Relaxed structures: I41md NbAs(001) on Pa-3 MgTe2(100)

4 cells of NbAs(001) on 1 of MgTe2(100), with [010] along [010]; the film is strained by +2.0% and +2.0% in the plane and −1.7% along its normal. The learned potential PET-MAD placed the film on the substrate, for up to three pairs of terminations. DFT then relaxed up to 6 Å on each side of the interface, with the rest of the substrate held and the rest of the film rigid, and the same atoms of each slab alone.

The interface (16 As, 14 Mg, 16 Nb and 28 Te atoms), relaxed in r2SCAN+rVV10:
74
Lattice="7.0431 0 0 0 7.0431 0 0 0 48" pbc="T T F"
Te 6.22 2.591 6.882
Te 4.353 6.107 6.885
Mg 3.66 3.488 7.958
Mg 6.907 7.017 7.962
Te 2.725 0.717 8.413
Te 0.804 4.244 8.411
Te 4.345 4.352 10.546
Te 6.217 0.832 10.55
Mg 3.476 0.029 11.233
Mg 0.043 3.551 11.231
Te 2.724 2.724 12.071
Te 0.797 6.246 12.071
Te 6.246 2.724 13.998
Te 4.319 6.246 13.998
Mg 0 0 14.795
Mg 3.522 3.522 14.795
Te 2.724 0.797 15.593
Te 0.797 4.319 15.593
Te 6.246 0.797 17.519
Te 4.319 4.319 17.519
Mg 3.522 0 18.317
Mg 0 3.522 18.317
Te 2.724 2.724 19.114
Te 0.797 6.246 19.114
Te 6.246 2.724 21.041
Te 4.319 6.246 21.041
Mg 0 0 21.838
Mg 3.522 3.522 21.838
Te 2.724 0.797 22.636
Te 0.797 4.319 22.636
Te 6.246 0.797 24.562
Te 4.319 4.319 24.562
Mg 3.513 0.016 25.246
Mg 7.008 3.484 25.426
Te 2.704 2.718 26.142
Te 0.83 6.184 26.136
Te 6.315 2.622 28.118
Mg 0.096 0.137 28.667
Mg 3.83 3.411 28.701
Te 4.773 5.971 29.285
Te 2.553 1.06 29.484
Te 1.32 4.597 29.807
Nb 6.623 2.781 31.489
Nb 2.876 2.744 31.638
Nb 6.528 6.135 31.553
Nb 2.969 6.213 31.6
As 4.793 1.001 32.385
As 4.775 4.393 32.406
As 1.156 0.931 32.508
As 1.226 4.477 32.715
Nb 4.774 2.7 34.411
Nb 4.773 6.222 34.377
Nb 1.234 2.666 34.503
Nb 1.24 6.266 34.522
As 3.031 0.94 35.393
As 6.494 0.937 35.403
As 3.023 4.465 35.405
As 6.503 4.467 35.41
Nb 1.243 0.944 37.348
Nb 4.764 0.944 37.348
Nb 1.243 4.465 37.348
Nb 4.764 4.465 37.348
As 3.002 2.704 38.292
As 6.524 2.704 38.292
As 3.002 6.226 38.292
As 6.524 6.226 38.292
Nb 3 0.946 40.279
Nb 6.521 0.946 40.279
Nb 3 4.468 40.279
Nb 6.521 4.468 40.279
As 1.238 2.704 41.182
As 4.76 2.704 41.182
As 1.238 6.226 41.182
As 4.76 6.226 41.182

The strained slab of I41md NbAs(001) alone (16 As and 16 Nb atoms), relaxed in r2SCAN+rVV10:
32
Lattice="7.0431 0 0 0 7.0431 0 0 0 23.04" pbc="T T F"
As 4.115 0.962 6.446
As 0.593 4.484 6.444
Nb 5.924 2.64 7.259
Nb 2.397 2.805 7.261
Nb 2.401 6.16 7.26
Nb 5.919 6.325 7.261
As 0.721 0.958 7.872
As 4.242 4.479 7.873
Nb 1.262 2.672 9.819
Nb 4.784 2.755 9.816
Nb 4.784 6.193 9.819
Nb 1.263 6.276 9.816
As 3.063 0.953 10.71
As 6.585 4.474 10.71
As 6.478 0.952 10.762
As 2.956 4.474 10.762
Nb 1.263 0.953 12.699
Nb 4.785 0.953 12.699
Nb 1.263 4.475 12.699
Nb 4.785 4.475 12.699
As 3.022 2.714 13.643
As 6.544 2.714 13.643
As 3.022 6.236 13.643
As 6.544 6.236 13.643
Nb 3.02 0.956 15.629
Nb 6.542 0.956 15.629
Nb 3.02 4.477 15.629
Nb 6.542 4.477 15.629
As 1.258 2.714 16.533
As 4.78 2.714 16.533
As 1.258 6.236 16.533
As 4.78 6.236 16.533
